Relaxed structures: Fm-3m Co(111) on Pm-3m NdZn(111)

4 cells of Co(111) on 1 of NdZn(111), with [01-1] along [10-1]; the film is strained by +4.3% and +4.3% in the plane and −4.7% along its normal. The learned potential PET-MAD placed the film on the substrate, for up to three pairs of terminations. DFT then relaxed up to 6 Å on each side of the interface, with the rest of the substrate held and the rest of the film rigid, and the same atoms of each slab alone.

The interface (Co24Nd6Zn6), relaxed in r2SCAN+rVV10:
36
Lattice="5.1646 0 0 -2.5823 4.4727 0 0 0 38.4" pbc="T T F"
Nd 2.568 4.455 7.632
Zn -0.013 2.967 8.601
Nd 2.572 1.482 9.722
Zn 2.579 4.471 10.729
Nd -0.003 2.979 11.888
Zn 2.582 1.491 12.986
Nd 0 0 14.04
Zn 0.009 2.982 15.103
Nd 2.596 1.491 16.083
Zn 0.012 0.007 17.251
Nd 0.037 2.979 18.559
Zn 2.625 1.487 19.165
Co 0.05 0 21.026
Co -1.229 2.243 21.142
Co 1.325 2.245 21.14
Co 0.05 4.455 21.142
Co 1.324 0.737 23.055
Co 3.938 0.737 23.056
Co 0.048 2.982 23.074
Co 2.631 3 23.055
Co 0.046 1.491 25.049
Co 2.629 1.493 25.036
Co -1.247 3.73 25.048
Co 1.339 3.73 25.049
Co 0.042 0.004 27.029
Co 2.625 0.004 27.029
Co -1.249 2.241 27.029
Co 1.333 2.241 27.029
Co 1.333 0.75 28.956
Co 3.916 0.75 28.956
Co 0.042 2.986 28.956
Co 2.625 2.986 28.956
Co 0.042 1.495 30.883
Co 2.625 1.495 30.883
Co -1.249 3.732 30.883
Co 1.334 3.732 30.883

The strained slab of Fm-3m Co(111) alone (Co24), relaxed in r2SCAN+rVV10:
24
Lattice="5.1646 0 0 -2.5823 4.4727 0 0 0 23.04" pbc="T T F"
Co -1.238 2.235 6.647
Co 1.344 2.235 6.647
Co -2.53 4.472 6.647
Co 0.053 4.472 6.647
Co 1.348 0.742 8.52
Co 3.93 0.742 8.52
Co 0.057 2.978 8.52
Co 2.639 2.978 8.52
Co 0.05 1.491 10.517
Co 2.633 1.491 10.517
Co -1.241 3.728 10.517
Co 1.341 3.728 10.517
Co 0.048 0.002 12.483
Co 2.63 0.002 12.483
Co -1.243 2.238 12.483
Co 1.339 2.238 12.483
Co 1.339 0.747 14.411
Co 3.921 0.747 14.411
Co 0.048 2.983 14.411
Co 2.63 2.983 14.411
Co 0.048 1.492 16.337
Co 2.63 1.492 16.337
Co -1.243 3.729 16.337
Co 1.339 3.729 16.337

The interface (Co24Nd6Zn6), relaxed in r2SCAN+rVV10:
36
Lattice="5.1646 0 0 -2.5823 4.4727 0 0 0 35.84" pbc="T T F"
Zn -0.007 2.974 6.709
Nd 2.576 1.481 7.202
Zn 2.574 4.463 8.31
Nd -0.006 2.979 9.63
Zn 2.581 1.492 10.536
Nd 0 0 11.742
Zn 0 2.982 12.796
Nd 2.582 1.491 13.925
Zn 5.162 0.001 14.589
Nd 0.007 2.978 16.008
Zn 2.587 1.488 17.532
Nd -2.578 4.469 17.461
Co -0.005 2.982 19.404
Co 1.323 0.769 19.645
Co 3.827 0.769 19.643
Co 2.575 2.939 19.644
Co 5.153 0.004 21.522
Co -1.275 2.256 21.543
Co 1.254 2.255 21.542
Co -0.012 4.444 21.543
Co -0.01 1.492 23.519
Co 2.573 1.493 23.496
Co -1.307 3.733 23.518
Co 1.283 3.731 23.519
Co 1.281 0.748 25.491
Co 3.863 0.748 25.491
Co -0.01 2.984 25.491
Co 2.572 2.984 25.491
Co 2.572 0.003 27.418
Co 5.154 0.003 27.418
Co 1.281 2.239 27.418
Co 3.863 2.239 27.418
Co -0.01 1.493 29.345
Co 2.572 1.493 29.345
Co -1.301 3.73 29.345
Co 1.281 3.73 29.345
